Relaxed structures: R-3m RbPrSe2(10-14) on I4/mmm SnF4(001)

2 cells of RbPrSe2(10-14) on 5 of SnF4(001), with [20-2-1] along [120]; the film is strained by +3.8% and −3.3% in the plane and +0.3% along its normal. The learned potential PET-MAD placed the film on the substrate, for up to three pairs of terminations. DFT then relaxed up to 6 Å on each side of the interface, with the rest of the substrate held and the rest of the film rigid, and the same atoms of each slab alone.

The interface (100 F, 12 Pr, 12 Rb, 24 Se and 25 Sn atoms), relaxed in r2SCAN+rVV10:
173
Lattice="4.0647 8.1294 0 -8.1294 4.0647 0 0 0 51.2" pbc="T T F"
F -4.076 4.065 6.585
F -0.011 4.065 6.585
F -4.076 8.13 6.585
F -0.011 8.13 6.585
F 4.053 8.13 6.585
F -0.002 2.03 8.447
F -6.101 4.061 8.447
F -2.037 4.061 8.447
F 2.028 4.061 8.447
F -4.066 6.095 8.447
F -0.002 6.095 8.447
F -2.037 8.126 8.447
F 2.028 8.126 8.447
F -4.066 10.159 8.447
F -0.002 10.159 8.447
Sn -4.068 4.061 8.462
Sn -0.004 4.061 8.462
Sn -4.068 8.126 8.462
Sn -0.004 8.126 8.462
Sn 4.061 8.126 8.462
F -0.004 0.003 10.352
F -4.069 4.067 10.352
F -0.004 4.067 10.352
F -4.069 8.132 10.352
F -0.004 8.132 10.352
F -2.034 2.034 10.485
F -6.099 6.099 10.485
F -2.034 6.099 10.485
F 2.03 6.099 10.485
F -2.034 10.163 10.485
F -4.065 2.032 12.377
Sn -2.032 2.032 12.377
F 0 2.032 12.377
F -6.097 4.065 12.377
F -2.032 4.065 12.377
F 2.032 4.065 12.377
Sn -6.097 6.097 12.377
F -4.065 6.097 12.377
Sn -2.032 6.097 12.377
F 0 6.097 12.377
Sn 2.032 6.097 12.377
F -2.032 8.129 12.377
F 2.032 8.129 12.377
F -4.065 10.162 12.377
Sn -2.032 10.162 12.377
F 0 0 14.28
F -2.032 2.032 14.277
F -4.065 4.065 14.28
F 0 4.065 14.28
F -6.097 6.097 14.277
F -2.032 6.097 14.277
F 2.032 6.097 14.277
F -4.065 8.129 14.28
F 0 8.129 14.28
F -2.032 10.162 14.277
Sn 0 0 16.18
F -4.065 2.032 16.18
F 0 2.032 16.18
F -6.097 4.065 16.18
Sn -4.065 4.065 16.18
F -2.032 4.065 16.18
Sn 0 4.065 16.18
F 2.032 4.065 16.18
F -4.065 6.097 16.18
F 0 6.097 16.18
Sn -4.065 8.129 16.18
F -2.032 8.129 16.18
Sn 0 8.129 16.18
F 2.032 8.129 16.18
F -4.065 10.162 16.18
F 0 0 18.08
F -2.032 2.032 18.083
F -4.065 4.065 18.08
F 0 4.065 18.08
F -6.097 6.097 18.083
F -2.032 6.097 18.083
F 2.032 6.097 18.083
F -4.065 8.129 18.08
F 0 8.129 18.08
F -2.032 10.162 18.083
F -4.065 2.032 19.983
Sn -2.032 2.032 19.983
F 0 2.032 19.983
F -6.097 4.065 19.983
F -2.032 4.065 19.983
F 2.032 4.065 19.983
Sn -6.097 6.097 19.983
F -4.065 6.097 19.983
Sn -2.032 6.097 19.983
F 0 6.097 19.983
Sn 2.032 6.097 19.983
F -2.032 8.129 19.983
F 2.032 8.129 19.983
F -4.065 10.162 19.983
Sn -2.032 10.162 19.983
F -8.112 4.092 21.831
F -4.083 8.096 21.844
F -2.04 2.04 21.887
F -6.096 6.1 21.888
F -2.03 6.095 21.888
F 2.025 6.094 21.885
F 0.008 8.124 21.901
F -2.022 10.164 21.885
F -4.045 4.073 21.971
F -0.024 4.093 21.967
Sn -4.054 8.146 23.737
Sn 4.059 8.13 23.722
F -4.064 10.177 23.728
F -2.01 8.114 23.814
Sn 0.003 8.134 23.796
F 2.021 8.14 23.82
F 0.003 2.015 23.85
F -6.108 4.062 23.933
Sn -4.069 4.089 23.869
Sn 0.004 4.055 23.866
F -4.076 6.122 23.936
F -6.085 8.148 23.947
F -4.081 2.059 23.98
F 0.03 6.086 24.029
F -2.037 4.075 24.054
F 3.917 8.03 25.623
F -3.884 8.321 25.628
F 0.014 8.174 25.716
F 0.07 3.782 25.792
F -4.176 4.226 25.814
Rb 1.997 7.128 27.708
Rb -2.065 9.128 27.736
Se -1.271 5.796 28.088
Se -5.311 7.764 28.201
Pr -0.051 3.098 28.289
Pr -4.102 5.054 28.283
Se -2.933 2.262 28.425
Se -7.023 4.344 28.456
Se -0.054 3.042 31.228
Se -4.109 5.043 31.221
Pr -2.975 2.244 31.387
Pr -7.043 4.29 31.394
Rb -0.928 6.366 31.393
Rb -4.984 8.385 31.443
Se 2.245 7.607 31.605
Se -1.822 9.647 31.604
Se -2.928 2.339 34.395
Se -6.993 4.372 34.395
Rb 0.242 3.613 34.599
Rb -3.822 5.645 34.599
Pr 2.276 7.676 34.599
Pr -1.789 9.708 34.599
Se -0.65 6.919 34.805
Se -4.715 8.951 34.805
Se 2.287 7.688 37.599
Se -1.778 9.721 37.599
Rb -2.672 2.865 37.804
Rb -6.737 4.897 37.804
Pr -0.639 6.928 37.803
Pr -4.704 8.96 37.803
Se 0.5 4.138 38.009
Se -3.565 6.171 38.009
Se -0.646 6.925 40.843
Se -4.711 8.957 40.843
Rb 2.515 8.157 41.041
Rb -1.55 10.189 41.041
Pr 0.507 4.147 41.051
Pr -3.558 6.18 41.051
Se -2.437 3.337 41.157
Se -6.502 5.369 41.157
Se 0.45 4.037 44.038
Se -3.614 6.069 44.038
Pr -2.5 3.219 44.054
Pr -6.564 5.251 44.054
Rb -0.42 7.365 44.4
Se 2.778 8.685 44.448
Rb -4.485 9.398 44.4
Se -1.287 10.717 44.448

The strained slab of R-3m RbPrSe2(10-14) alone (12 Pr, 12 Rb and 24 Se atoms), relaxed in r2SCAN+rVV10:
48
Lattice="4.0647 8.1294 0 -8.1294 4.0647 0 0 0 30.24" pbc="T T F"
Se -1.204 5.809 6.926
Rb 2.004 7.141 6.924
Se -5.269 7.841 6.925
Rb -2.061 9.175 6.925
Se -2.937 2.342 7.32
Pr 0.006 3.149 7.334
Se -7.002 4.374 7.32
Pr -4.059 5.182 7.334
Se -0.05 3.035 10.191
Se -4.114 5.067 10.191
Pr -2.992 2.229 10.295
Pr -7.057 4.261 10.295
Rb -0.929 6.355 10.311
Rb -4.994 8.387 10.312
Se 2.232 7.597 10.495
Se -1.833 9.629 10.495
Se -2.97 2.26 13.311
Se -7.035 4.292 13.311
Rb 0.2 3.534 13.516
Rb -3.865 5.566 13.516
Pr 2.233 7.597 13.515
Pr -1.832 9.629 13.515
Se -0.693 6.84 13.721
Se -4.757 8.872 13.721
Se 2.245 7.609 16.515
Se -1.82 9.642 16.515
Rb -2.714 2.786 16.72
Rb -6.779 4.818 16.72
Pr -0.681 6.849 16.72
Pr -4.746 8.881 16.72
Se 0.458 4.059 16.926
Se -3.607 6.092 16.926
Se -0.689 6.846 19.759
Se -4.754 8.878 19.759
Pr 0.465 4.068 19.967
Pr -3.6 6.101 19.967
Rb 2.473 8.078 19.957
Rb -1.592 10.11 19.957
Se -2.48 3.257 20.073
Se -6.544 5.29 20.073
Pr -2.542 3.14 22.971
Se 0.408 3.958 22.954
Pr -6.607 5.172 22.971
Se -3.657 5.99 22.954
Rb -0.463 7.286 23.316
Rb -4.527 9.319 23.316
Se 2.736 8.605 23.364
Se -1.329 10.638 23.364
